Relaxed surfaces of CsAgBr2 (Cmcm)

Miller indices refer to the conventional cell with roughly a = 4.6 Å, b = 20.1 Å, c = 6.0 Å. A slab's termination, or an adsorbate's site, needn't be the most stable one. Unless it was free, the lattice is the bulk crystal's, which may come from another functional.

A (010) slab (4 Ag, 8 Br and 4 Cs atoms), relaxed in r2SCAN:
16
Lattice="4.6259 0 0 0 5.9177 0 0 0 33.692" pbc="T T F"
Br 0 1.479 8.174
Cs 2.313 4.438 8.575
Ag 0 1.479 10.812
Br 0 4.438 11.342
Br 2.313 1.479 12.309
Ag 2.313 4.438 12.815
Cs 0 1.479 15.13
Br 2.313 4.438 15.465
Br 2.313 1.479 18.227
Cs 0 4.438 18.562
Ag 2.313 1.479 20.877
Br 2.313 4.438 21.383
Br 0 1.479 22.35
Ag 0 4.438 22.88
Cs 2.313 1.479 25.117
Br 0 4.438 25.518

A (001) slab (6 Ag, 12 Br and 6 Cs atoms), relaxed in r2SCAN:
24
Lattice="4.6259 0 0 -2.313 10.0461 0 0 0 31.1743" pbc="T T F"
Br 0 5.484 7.997
Br 2.313 1.352 8.285
Ag 2.313 3.989 8.323
Cs 2.313 8.438 8.349
Ag 0 6.001 10.958
Br 2.313 4.585 11.144
Cs 0 1.761 11.155
Br 0 8.636 11.183
Br 2.313 1.396 14.099
Br 0 5.507 14.085
Cs 2.313 8.319 14.129
Ag 2.313 4.049 14.16
Cs 0 1.727 17.046
Ag 0 5.997 17.015
Br 2.313 4.54 17.089
Br 0 8.65 17.075
Br 2.313 1.41 19.992
Br 0 5.461 20.03
Cs 2.313 8.286 20.02
Ag 2.313 4.046 20.216
Cs 0 1.608 22.825
Ag 0 6.057 22.851
Br 0 8.694 22.889
Br 2.313 4.562 23.178

A (131) slab (8 Ag, 16 Br and 8 Cs atoms), relaxed in r2SCAN:
32
Lattice="7.5112 0 0 -3.2378 11.4372 0 0 0 28.2492" pbc="T T F"
Br 3.415 9.445 8.704
Ag 0.451 0.116 9.241
Cs 4.596 2.389 9.421
Br 5.758 5.897 9.364
Cs 1.993 6.264 9.408
Br -0.209 10.548 9.537
Br 0.752 2.626 9.555
Ag -1.598 8.367 10.261
Ag 2.369 10.113 11.103
Br 0.866 8.035 12.299
Br 3.084 4.285 12.375
Cs 1.822 0.627 12.641
Br 5.561 0.903 12.58
Cs -0.645 4.672 12.654
Br 4.604 8.74 12.668
Ag 3.094 6.653 13.647
Ag -0.634 8.268 14.602
Cs 3.876 2.857 15.608
Br 5.367 6.181 15.581
Cs 3.105 10.25 15.595
Br 0.137 2.581 15.669
Br 1.595 6.886 15.95
Br -0.624 10.637 15.875
Ag 0.092 4.809 17.146
Ag 4.058 6.554 17.988
Br 4.946 0.858 18.694
Br 2.669 4.373 18.712
Cs 1.102 1.095 18.828
Cs 0.467 8.657 18.841
Br 4.213 9.024 18.885
Ag 5.247 3.368 19.008
Br -0.955 5.476 19.546

A (151) slab (8 Ag, 16 Br and 8 Cs atoms), relaxed in r2SCAN with the first 12 atoms held:
32
Lattice="7.5112 0 0 -0.3888 13.5625 0 0 0 26.6605" pbc="T T F"
Ag 2.201 11.179 11.288
Br 0.777 8.859 11.644
Br 4.532 9.6 12.317
Ag 3.108 7.28 12.673
Cs 5.957 12.911 12.859
Br 2.201 13.145 13.071
Br 0.259 2.866 13.589
Cs 4.015 3.1 13.802
Ag 6.864 8.731 13.988
Br 5.439 6.411 14.344
Br 1.683 7.152 15.016
Ag 0.259 4.832 15.372
Br 6.074 7.71 8.267
Cs 2.376 7.981 8.516
Br 3.45 11.312 8.837
Ag 4.896 13.32 9.417
Br -0.178 12.112 9.624
Ag 5.96 9.77 9.889
Cs 1.764 1.722 10.237
Br 5.445 2.121 10.334
Br 2.853 5.259 10.936
Cs 6.628 5.627 11.094
Cs 3.344 10.384 15.566
Br 7.119 10.752 15.725
Br 4.915 0.328 16.326
Cs 1.085 0.727 16.424
Ag 4.011 6.24 16.771
Br 2.638 3.899 17.037
Ag 5.075 2.691 17.243
Br 6.521 4.699 17.824
Cs 0.084 8.03 18.144
Br 3.898 8.301 18.394
